Relaxed structures: amorphous P0.8In0.2O2.3 on GaN

The learned potential PET-MAD made the insulator by melting and quenching. DFT then relaxed each cell, the stacks only partly.

A periodic stack with two interfaces, and hydrogen caps where the channel is cut (Ga120H18In7N120O92P29), relaxed in r2SCAN:
386
Lattice="9.5674 5.5237 0 -9.5674 5.5237 0 0 0 50.3157" pbc="T T T"
Ga 0.026 0.037 0.05
Ga -6.34 5.543 0.009
Ga -1.568 8.243 0.044
Ga 1.583 8.293 0.045
Ga 1.611 2.772 0.113
Ga 6.408 5.486 0.075
Ga 4.769 2.778 0.156
N -1.629 4.628 0.535
N -3.152 1.823 0.635
N -7.948 4.622 0.613
N -4.772 4.568 0.603
N 0.023 7.314 0.642
N 3.198 7.41 0.57
N -1.53 10.092 0.639
N -0.022 1.864 0.653
N 1.616 4.616 0.718
N 4.793 4.608 0.691
N -6.391 7.353 0.723
N -3.167 7.372 0.657
Ga -1.603 4.61 2.543
Ga -3.189 1.849 2.577
Ga 3.183 1.837 2.636
Ga -0.01 1.851 2.602
Ga -7.963 4.608 2.589
Ga -4.778 4.593 2.552
Ga 1.598 4.611 2.613
Ga 4.776 4.608 2.617
Ga -3.183 7.359 2.602
Ga 0.007 7.35 2.596
Ga 3.199 7.371 2.55
Ga -1.586 10.121 2.602
N 0 0 3.237
N -4.784 2.762 3.237
N -1.595 2.762 3.237
N 1.595 2.762 3.237
N 4.784 2.762 3.237
N -6.378 5.524 3.237
N -3.189 5.524 3.237
N 0 5.524 3.237
N 3.189 5.524 3.237
N 6.378 5.524 3.237
N -1.595 8.286 3.237
N 1.595 8.286 3.237
Ga 0 0 5.194
Ga -4.784 2.762 5.194
Ga -1.595 2.762 5.194
Ga 1.595 2.762 5.194
Ga 4.784 2.762 5.194
Ga -6.378 5.524 5.194
Ga -3.189 5.524 5.194
Ga 0 5.524 5.194
Ga 3.189 5.524 5.194
Ga 6.378 5.524 5.194
Ga -1.595 8.286 5.194
Ga 1.595 8.286 5.194
N -3.189 1.841 5.835
N 0 1.841 5.835
N 3.189 1.841 5.835
N -7.973 4.603 5.835
N -4.784 4.603 5.835
N -1.595 4.603 5.835
N 1.595 4.603 5.835
N 4.784 4.603 5.835
N 7.973 4.603 5.835
N -3.189 7.365 5.835
N 0 7.365 5.835
N 3.189 7.365 5.835
Ga -3.189 1.841 7.792
Ga 0 1.841 7.792
Ga 3.189 1.841 7.792
Ga -7.973 4.603 7.792
Ga -4.784 4.603 7.792
Ga -1.595 4.603 7.792
Ga 1.595 4.603 7.792
Ga 4.784 4.603 7.792
Ga 7.973 4.603 7.792
Ga -3.189 7.365 7.792
Ga 0 7.365 7.792
Ga 3.189 7.365 7.792
N 0 0 8.432
N -4.784 2.762 8.432
N -1.595 2.762 8.432
N 1.595 2.762 8.432
N 4.784 2.762 8.432
N -6.378 5.524 8.432
N -3.189 5.524 8.432
N 0 5.524 8.432
N 3.189 5.524 8.432
N 6.378 5.524 8.432
N -1.595 8.286 8.432
N 1.595 8.286 8.432
Ga 0 0 10.389
Ga -4.784 2.762 10.389
Ga -1.595 2.762 10.389
Ga 1.595 2.762 10.389
Ga 4.784 2.762 10.389
Ga -6.378 5.524 10.389
Ga -3.189 5.524 10.389
Ga 0 5.524 10.389
Ga 3.189 5.524 10.389
Ga 6.378 5.524 10.389
Ga -1.595 8.286 10.389
Ga 1.595 8.286 10.389
N -3.189 1.841 11.029
N 0 1.841 11.029
N 3.189 1.841 11.029
N -7.973 4.603 11.029
N -4.784 4.603 11.029
N -1.595 4.603 11.029
N 1.595 4.603 11.029
N 4.784 4.603 11.029
N 7.973 4.603 11.029
N -3.189 7.365 11.029
N 0 7.365 11.029
N 3.189 7.365 11.029
H -3.189 1.841 12.049
H 0 1.841 12.049
H 3.189 1.841 12.049
H -7.973 4.603 12.049
H -1.595 4.603 12.049
H 4.784 4.603 12.049
H -3.189 7.365 12.049
H 0 7.365 12.049
H 3.189 7.365 12.049
H -3.189 1.841 16.009
H 0 1.841 16.009
H 3.189 1.841 16.009
H -7.973 4.603 16.009
H -1.595 4.603 16.009
H 4.784 4.603 16.009
H -3.189 7.365 16.009
H 0 7.365 16.009
H 3.189 7.365 16.009
N -3.189 1.841 17.029
N 0 1.841 17.029
N 3.189 1.841 17.029
N -7.973 4.603 17.029
N -4.784 4.603 17.029
N -1.595 4.603 17.029
N 1.595 4.603 17.029
N 4.784 4.603 17.029
N 7.973 4.603 17.029
N -3.189 7.365 17.029
N 0 7.365 17.029
N 3.189 7.365 17.029
Ga 0 0 17.669
Ga -4.784 2.762 17.669
Ga -1.595 2.762 17.669
Ga 1.595 2.762 17.669
Ga 4.784 2.762 17.669
Ga -6.378 5.524 17.669
Ga -3.189 5.524 17.669
Ga 0 5.524 17.669
Ga 3.189 5.524 17.669
Ga 6.378 5.524 17.669
Ga -1.595 8.286 17.669
Ga 1.595 8.286 17.669
N 0 0 19.626
N -4.784 2.762 19.626
N -1.595 2.762 19.626
N 1.595 2.762 19.626
N 4.784 2.762 19.626
N -6.378 5.524 19.626
N -3.189 5.524 19.626
N 0 5.524 19.626
N 3.189 5.524 19.626
N 6.378 5.524 19.626
N -1.595 8.286 19.626
N 1.595 8.286 19.626
Ga -3.189 1.841 20.266
Ga 0 1.841 20.266
Ga 3.189 1.841 20.266
Ga -7.973 4.603 20.266
Ga -4.784 4.603 20.266
Ga -1.595 4.603 20.266
Ga 1.595 4.603 20.266
Ga 4.784 4.603 20.266
Ga 7.973 4.603 20.266
Ga -3.189 7.365 20.266
Ga 0 7.365 20.266
Ga 3.189 7.365 20.266
N -3.189 1.841 22.223
N 0 1.841 22.223
N 3.189 1.841 22.223
N -7.973 4.603 22.223
N -4.784 4.603 22.223
N -1.595 4.603 22.223
N 1.595 4.603 22.223
N 4.784 4.603 22.223
N 7.973 4.603 22.223
N -3.189 7.365 22.223
N 0 7.365 22.223
N 3.189 7.365 22.223
Ga 0 0 22.863
Ga -4.784 2.762 22.863
Ga -1.595 2.762 22.863
Ga 1.595 2.762 22.863
Ga 4.784 2.762 22.863
Ga -6.378 5.524 22.863
Ga -3.189 5.524 22.863
Ga 0 5.524 22.863
Ga 3.189 5.524 22.863
Ga 6.378 5.524 22.863
Ga -1.595 8.286 22.863
Ga 1.595 8.286 22.863
N 0 0 24.82
N -4.784 2.762 24.82
N -1.595 2.762 24.82
N 1.595 2.762 24.82
N 4.784 2.762 24.82
N -6.378 5.524 24.82
N -3.189 5.524 24.82
N 0 5.524 24.82
N 3.189 5.524 24.82
N 6.378 5.524 24.82
N -1.595 8.286 24.82
N 1.595 8.286 24.82
Ga 1.593 10.126 25.43
Ga -0.008 1.835 25.46
Ga 3.187 1.845 25.463
Ga -3.188 1.853 25.508
Ga -4.781 4.6 25.473
Ga -1.595 4.602 25.455
Ga 1.58 4.6 25.467
Ga 4.801 4.6 25.496
Ga 7.959 4.605 25.469
Ga -3.198 7.366 25.452
Ga 0.006 7.371 25.459
Ga 3.195 7.369 25.467
N 1.595 10.125 27.347
N -0.025 1.794 27.4
N 3.165 1.86 27.424
N -4.79 4.608 27.419
N -1.597 4.616 27.385
N 1.533 4.581 27.436
N 7.92 4.601 27.409
N 3.191 7.346 27.414
N -3.227 7.37 27.387
N 0.016 7.396 27.41
N -3.176 1.913 27.483
N 4.812 4.596 27.476
Ga -6.398 5.542 27.988
Ga -3.199 5.523 28.007
Ga 3.157 5.492 27.983
Ga -1.619 8.295 27.986
Ga 1.61 8.307 28.018
Ga -0.006 10.985 27.988
Ga 1.551 2.726 28.054
Ga -1.55 2.796 28.078
Ga -0.037 5.552 28.057
Ga -4.8 8.27 28.068
Ga 6.392 5.623 28.209
Ga 4.764 8.269 28.162
O 4.935 6.426 29.591
O 2.86 5.145 29.847
O -6.598 5.342 29.829
O -2.879 5.735 29.831
O 7.361 5.96 29.84
O -1.727 7.988 29.819
O 2.024 8.484 29.839
O 0.057 10.506 29.798
O 1.323 2.424 29.867
O -1.068 3.186 29.855
O -5.067 3.376 29.937
O -0.336 5.897 29.879
O -5.075 8.047 29.92
P -6.439 3.907 30.334
P -1.66 6.531 30.327
P 4.072 5.699 30.576
P 0.09 2.702 30.742
P 8.533 5.544 30.719
O 4.924 4.579 31.256
O -0.412 1.327 31.379
P 4.562 2.998 31.364
O 3.603 6.605 31.75
O 0.408 3.564 31.921
O -6.612 3.983 31.885
O -1.687 6.545 31.872
O -1.416 10.202 31.878
O -3.662 8.051 31.961
O 3.365 2.849 32.212
P -2.777 7.113 32.968
O -4.415 3.331 33.078
P -5.821 3.605 33.228
P 3.373 6.352 33.335
O 1.718 1.151 33.635
In 1.603 3.279 33.64
O 2.294 5.358 33.553
O -3.573 6.058 33.551
O 2.9 7.815 33.716
O -1.956 8.066 33.781
O 4.714 6.052 33.928
In -1.153 9.954 33.933
O 0.878 9.841 34.005
O -6.285 4.726 34.189
P -7.741 5.42 34.469
O -0.083 4.227 34.677
O -0.971 0.918 34.915
O 4.581 3.294 35.244
O 7.238 4.605 35.711
O 2.132 2.937 35.768
In 5.205 5.315 35.812
O -7.709 5.623 35.965
P -0.573 4.338 36.082
P 7.802 6.03 36.18
P 3.52 3.332 36.325
O -2.058 4.97 36.258
O 6.494 6.795 36.469
O -0.495 3.11 36.933
O 3.526 4.759 36.907
O 0.001 5.622 36.9
O -1.807 7.547 36.877
In 0.846 1.532 37.056
P -1.509 6.173 37.212
O 8.713 5.916 37.389
O 3.855 2.298 37.469
O -1.916 5.702 38.671
O 1.771 2.017 38.803
P 3.265 2.223 38.999
O 3.64 3.529 39.713
O -5.538 6.647 39.695
O -2.654 7.752 39.922
P -1.622 6.651 39.986
O -0.199 6.894 40.094
In -4.416 8.152 40.888
O -2.141 5.615 41.181
O 0.736 1.875 41.873
O 5.569 4.339 42.038
O -1.253 8.905 42.094
O -4.174 6.611 42.353
P -2.903 5.822 42.539
O 2.497 8.721 42.732
P 0.03 1.572 43.091
O -3.003 4.501 43.24
P -1.615 8.348 43.378
P 5.642 4.636 43.519
O -1.963 6.791 43.451
O -1.2 2.146 43.639
O 6.075 6.059 43.841
O 0.626 0.417 43.986
P 2.975 8.917 44.083
O -2.76 9.134 44.145
O 4.377 4.167 44.206
In -3.22 2.632 44.345
O 0.889 6.168 44.331
O -6.62 5.018 44.471
O -0.445 8.404 44.461
O 4.308 8.466 44.608
O 2.401 1.958 44.762
P -7.619 6.088 44.917
P 0.674 7.423 45.003
O 1.904 8.403 45.214
In 3.609 3.391 45.936
O -2.764 3.564 46.198
O -0.898 0.948 46.312
O -8.074 5.673 46.347
O 1.724 4.169 46.494
O -5.055 7.057 46.508
O 0.179 7.248 46.532
O 4.85 4.85 46.818
O 6.072 6.956 46.94
O -0.312 9.603 46.862
P 0.019 0.114 47.062
P -3.005 2.86 47.518
P -0.013 8.297 47.682
P 5.501 5.749 47.798
P 1.485 4.327 47.99
P -4.897 6.764 47.996
O -1.761 2.677 48.397
O -4.128 3.4 48.412
O 0.198 5.086 48.43
O -3.569 6.09 48.416
O 0.302 0.259 48.531
O 2.671 5.118 48.549
O -6.07 5.885 48.511
O -1.236 7.964 48.496
O 1.27 8.41 48.477
O 1.465 2.899 48.596
O 6.682 5.111 48.559
O -4.961 8.175 48.653
O 4.671 6.442 48.892
Ga 4.856 8.226 50.136
Ga -3.247 5.553 50.21
Ga -1.599 2.765 50.269
Ga 0.041 5.464 50.288
Ga 3.239 5.549 50.252

A periodic stack with two interfaces, and hydrogen caps where the channel is cut (Ga120H18In7N120O92P29), relaxed in r2SCAN:
386
Lattice="9.5674 5.5237 0 -9.5674 5.5237 0 0 0 49.846" pbc="T T T"
Ga 1.588 2.773 0.029
Ga 3.193 5.55 0.028
Ga -1.613 2.792 0.052
Ga -3.152 5.552 0.057
Ga -1.567 8.279 0.129
Ga 1.597 8.359 0.091
Ga 0.034 5.535 0.167
N -0.006 1.873 0.64
N 3.216 1.859 0.556
N -4.739 4.631 0.65
N 4.78 4.634 0.634
N -7.98 4.691 0.603
N 3.183 7.393 0.634
N 6.339 7.371 0.608
N -1.558 10.125 0.584
N -1.562 4.631 0.698
N 1.613 4.605 0.675
N -3.197 7.386 0.673
N 0.045 7.369 0.717
Ga 7.979 4.619 2.54
Ga -6.368 7.364 2.546
Ga -0.002 1.833 2.571
Ga -7.981 4.633 2.55
Ga -4.781 4.604 2.582
Ga -1.595 4.6 2.627
Ga 1.603 4.598 2.618
Ga 4.789 4.606 2.563
Ga -3.198 7.369 2.605
Ga 0.008 7.37 2.642
Ga 3.191 7.369 2.587
Ga 6.363 7.355 2.558
N 0 0 3.237
N -4.784 2.762 3.237
N -1.595 2.762 3.237
N 1.595 2.762 3.237
N 4.784 2.762 3.237
N -6.378 5.524 3.237
N -3.189 5.524 3.237
N 0 5.524 3.237
N 3.189 5.524 3.237
N 6.378 5.524 3.237
N -1.595 8.286 3.237
N 1.595 8.286 3.237
Ga 0 0 5.194
Ga -4.784 2.762 5.194
Ga -1.595 2.762 5.194
Ga 1.595 2.762 5.194
Ga 4.784 2.762 5.194
Ga -6.378 5.524 5.194
Ga -3.189 5.524 5.194
Ga 0 5.524 5.194
Ga 3.189 5.524 5.194
Ga 6.378 5.524 5.194
Ga -1.595 8.286 5.194
Ga 1.595 8.286 5.194
N -3.189 1.841 5.835
N 0 1.841 5.835
N 3.189 1.841 5.835
N -7.973 4.603 5.835
N -4.784 4.603 5.835
N -1.595 4.603 5.835
N 1.595 4.603 5.835
N 4.784 4.603 5.835
N 7.973 4.603 5.835
N -3.189 7.365 5.835
N 0 7.365 5.835
N 3.189 7.365 5.835
Ga -3.189 1.841 7.792
Ga 0 1.841 7.792
Ga 3.189 1.841 7.792
Ga -7.973 4.603 7.792
Ga -4.784 4.603 7.792
Ga -1.595 4.603 7.792
Ga 1.595 4.603 7.792
Ga 4.784 4.603 7.792
Ga 7.973 4.603 7.792
Ga -3.189 7.365 7.792
Ga 0 7.365 7.792
Ga 3.189 7.365 7.792
N 0 0 8.432
N -4.784 2.762 8.432
N -1.595 2.762 8.432
N 1.595 2.762 8.432
N 4.784 2.762 8.432
N -6.378 5.524 8.432
N -3.189 5.524 8.432
N 0 5.524 8.432
N 3.189 5.524 8.432
N 6.378 5.524 8.432
N -1.595 8.286 8.432
N 1.595 8.286 8.432
Ga 0 0 10.389
Ga -4.784 2.762 10.389
Ga -1.595 2.762 10.389
Ga 1.595 2.762 10.389
Ga 4.784 2.762 10.389
Ga -6.378 5.524 10.389
Ga -3.189 5.524 10.389
Ga 0 5.524 10.389
Ga 3.189 5.524 10.389
Ga 6.378 5.524 10.389
Ga -1.595 8.286 10.389
Ga 1.595 8.286 10.389
N -3.189 1.841 11.029
N 0 1.841 11.029
N 3.189 1.841 11.029
N -7.973 4.603 11.029
N -4.784 4.603 11.029
N -1.595 4.603 11.029
N 1.595 4.603 11.029
N 4.784 4.603 11.029
N 7.973 4.603 11.029
N -3.189 7.365 11.029
N 0 7.365 11.029
N 3.189 7.365 11.029
H -3.189 1.841 12.049
H 0 1.841 12.049
H 3.189 1.841 12.049
H -7.973 4.603 12.049
H -1.595 4.603 12.049
H 4.784 4.603 12.049
H -3.189 7.365 12.049
H 0 7.365 12.049
H 3.189 7.365 12.049
H -3.189 1.841 16.009
H 0 1.841 16.009
H 3.189 1.841 16.009
H -7.973 4.603 16.009
H -1.595 4.603 16.009
H 4.784 4.603 16.009
H -3.189 7.365 16.009
H 0 7.365 16.009
H 3.189 7.365 16.009
N -3.189 1.841 17.029
N 0 1.841 17.029
N 3.189 1.841 17.029
N -7.973 4.603 17.029
N -4.784 4.603 17.029
N -1.595 4.603 17.029
N 1.595 4.603 17.029
N 4.784 4.603 17.029
N 7.973 4.603 17.029
N -3.189 7.365 17.029
N 0 7.365 17.029
N 3.189 7.365 17.029
Ga 0 0 17.669
Ga -4.784 2.762 17.669
Ga -1.595 2.762 17.669
Ga 1.595 2.762 17.669
Ga 4.784 2.762 17.669
Ga -6.378 5.524 17.669
Ga -3.189 5.524 17.669
Ga 0 5.524 17.669
Ga 3.189 5.524 17.669
Ga 6.378 5.524 17.669
Ga -1.595 8.286 17.669
Ga 1.595 8.286 17.669
N 0 0 19.626
N -4.784 2.762 19.626
N -1.595 2.762 19.626
N 1.595 2.762 19.626
N 4.784 2.762 19.626
N -6.378 5.524 19.626
N -3.189 5.524 19.626
N 0 5.524 19.626
N 3.189 5.524 19.626
N 6.378 5.524 19.626
N -1.595 8.286 19.626
N 1.595 8.286 19.626
Ga -3.189 1.841 20.266
Ga 0 1.841 20.266
Ga 3.189 1.841 20.266
Ga -7.973 4.603 20.266
Ga -4.784 4.603 20.266
Ga -1.595 4.603 20.266
Ga 1.595 4.603 20.266
Ga 4.784 4.603 20.266
Ga 7.973 4.603 20.266
Ga -3.189 7.365 20.266
Ga 0 7.365 20.266
Ga 3.189 7.365 20.266
N -3.189 1.841 22.223
N 0 1.841 22.223
N 3.189 1.841 22.223
N -7.973 4.603 22.223
N -4.784 4.603 22.223
N -1.595 4.603 22.223
N 1.595 4.603 22.223
N 4.784 4.603 22.223
N 7.973 4.603 22.223
N -3.189 7.365 22.223
N 0 7.365 22.223
N 3.189 7.365 22.223
Ga 0 0 22.863
Ga -4.784 2.762 22.863
Ga -1.595 2.762 22.863
Ga 1.595 2.762 22.863
Ga 4.784 2.762 22.863
Ga -6.378 5.524 22.863
Ga -3.189 5.524 22.863
Ga 0 5.524 22.863
Ga 3.189 5.524 22.863
Ga 6.378 5.524 22.863
Ga -1.595 8.286 22.863
Ga 1.595 8.286 22.863
N 0 0 24.82
N -4.784 2.762 24.82
N -1.595 2.762 24.82
N 1.595 2.762 24.82
N 4.784 2.762 24.82
N -6.378 5.524 24.82
N -3.189 5.524 24.82
N 0 5.524 24.82
N 3.189 5.524 24.82
N 6.378 5.524 24.82
N -1.595 8.286 24.82
N 1.595 8.286 24.82
Ga 3.185 1.849 25.433
Ga -1.594 4.603 25.438
Ga 1.598 4.601 25.439
Ga 7.974 4.605 25.417
Ga -0.006 7.362 25.436
Ga -3.178 1.841 25.478
Ga 0.001 1.831 25.47
Ga -4.787 4.604 25.497
Ga 4.778 4.595 25.485
Ga -3.198 7.368 25.462
Ga 3.199 7.368 25.475
Ga 1.583 10.121 25.477
N 3.156 1.847 27.348
N -1.607 10.112 27.308
N 0.009 1.792 27.43
N -1.597 4.602 27.381
N 1.593 4.602 27.37
N -0.028 7.338 27.383
N -3.227 7.361 27.42
N -3.143 1.839 27.46
N -4.803 4.614 27.529
N 4.754 4.576 27.481
N 3.234 7.376 27.45
N 1.556 10.072 27.465
Ga 1.589 2.749 28.024
Ga -0.004 5.509 27.964
Ga 6.392 5.486 28.016
Ga -6.465 5.552 28.035
Ga 1.575 8.223 28.036
Ga -1.618 8.287 27.967
Ga -4.73 2.747 28.119
Ga -1.533 2.775 28.064
Ga -3.158 5.536 28.054
Ga 3.169 5.516 28.059
Ga -4.837 8.234 28.088
Ga -0.054 11 28.083
O -7.049 6.107 29.744
O 1.418 3.063 29.848
O -1.08 3.241 29.825
O 6.569 5.143 29.81
O -2.619 5.665 29.847
O 1.393 7.716 29.821
O -1.631 8.528 29.779
O -4.249 2.58 29.936
O 9.085 5.262 29.877
O 0.367 5.383 29.922
O 2.887 5.692 29.901
O -5.173 7.831 29.886
P -1.721 9.961 30.357
P 0.204 3.699 30.541
O -4.954 5.4 30.53
P 1.633 6.358 30.49
P -5.936 6.709 30.633
P -3.477 5.536 31.102
P -3.956 2.689 31.428
O -3.259 4.091 31.707
O -1.804 9.835 31.846
O 0.194 3.791 31.989
O 1.545 6.433 31.954
O 6.548 7.223 32.001
O -3.417 6.577 32.132
O -6.215 6.968 32.061
O 4.152 8.282 32.061
O 2.125 9.643 32.893
O 0.14 0.216 33.133
In 7.567 5.725 33.311
O 3.329 4.69 33.417
P 3.46 8.877 33.416
O 5.631 5.568 33.816
O -5.143 4.361 33.943
P -8.231 5.182 33.853
In 1.781 5.866 34.023
In -4.952 6.579 34.01
O 5.117 3.113 34.141
O -0.283 5.999 34.13
P 4.607 4.527 34.234
O 2.996 7.704 34.218
O -7.258 6.104 34.452
O -2.796 6.129 34.56
O -1.291 8.199 34.647
P -1.443 6.591 34.877
O 0.772 9.64 34.986
O 8.04 5.052 35.337
P -0.69 9.36 35.512
O 4.31 4.996 35.745
O 1.833 4.903 35.889
O -5.158 6.66 36.049
O -1.206 6.449 36.428
P 3.084 4.685 36.738
O -0.513 8.8 36.943
O 3.243 3.133 37.019
P -4.99 7.672 37.151
O -3.781 8.599 37.151
P -0.659 7.3 37.653
O 0.704 6.784 37.936
O 3.177 5.503 37.976
O -4.998 6.991 38.513
O -1.658 7.326 38.728
In -3.512 8.26 39.376
O 2.049 2.197 39.491
O 7.269 4.583 39.453
O 1.263 8.805 39.589
In 1.854 6.505 39.694
O 2.151 4.548 40.438
P 2.79 3.22 40.54
P 1.175 1.483 40.633
O -0.263 1.595 40.615
O 4.265 3.147 40.587
O -7.826 5.525 40.681
P 1.08 9.595 40.824
O 3.268 7.33 40.946
P -1.973 9.847 40.905
O -0.392 9.891 41.214
O 0.394 6.455 41.251
O -2.504 8.477 41.276
O 2.04 2.333 41.736
O 7.028 5.466 41.781
O 1.757 9.044 42.087
P 2.958 7.872 42.339
P 0.567 6.262 42.755
O 2.062 6.802 43.118
O 0.64 4.778 43.17
O 4.008 8.43 43.156
P 7.207 5.753 43.394
O -0.412 7.093 43.533
O -2.045 1.627 43.578
O 3.671 3.865 43.699
O -1.411 10.188 43.843
O 5.692 5.335 43.875
O -3.622 8.351 44.224
In 1.761 3.586 44.414
P 5.029 3.996 44.372
In -1.51 8.387 44.844
O 1.901 1.969 45.784
O 0.289 9.172 45.834
O 4.616 4.266 45.909
O 1.249 4.75 46.035
O -1.488 6.596 46.008
O -4.391 4.493 46.105
O 6.694 6.982 46.295
O 1.572 7.12 46.299
O 2.751 9.347 46.287
O -0.398 1.926 46.487
O -2.579 9.404 46.518
P 1.413 8.687 46.664
P 1.067 1.821 47.063
P 5.648 4.077 47.136
P -5.403 4.203 47.096
P 1.414 5.779 47.077
P -1.816 1.742 47.24
P -1.537 6.539 47.484
O 0.009 5.82 47.95
O -8.419 6.071 47.912
O 1.357 2.989 48.042
O 5.497 5.304 48.035
O -5.809 5.403 48.007
O -4.462 8.395 47.952
O 4.323 8.484 48.033
O -1.889 3.036 48.1
O -2.568 5.652 48.119
O 2.512 5.662 48.089
O -1.405 7.871 48.18
O 1.201 8.693 48.163
O 8.031 6.143 48.347
Ga -0.008 0.119 49.57
Ga 6.454 5.566 49.66
Ga -4.794 2.805 49.808
Ga 4.818 2.812 49.801
Ga -6.352 5.529 49.757
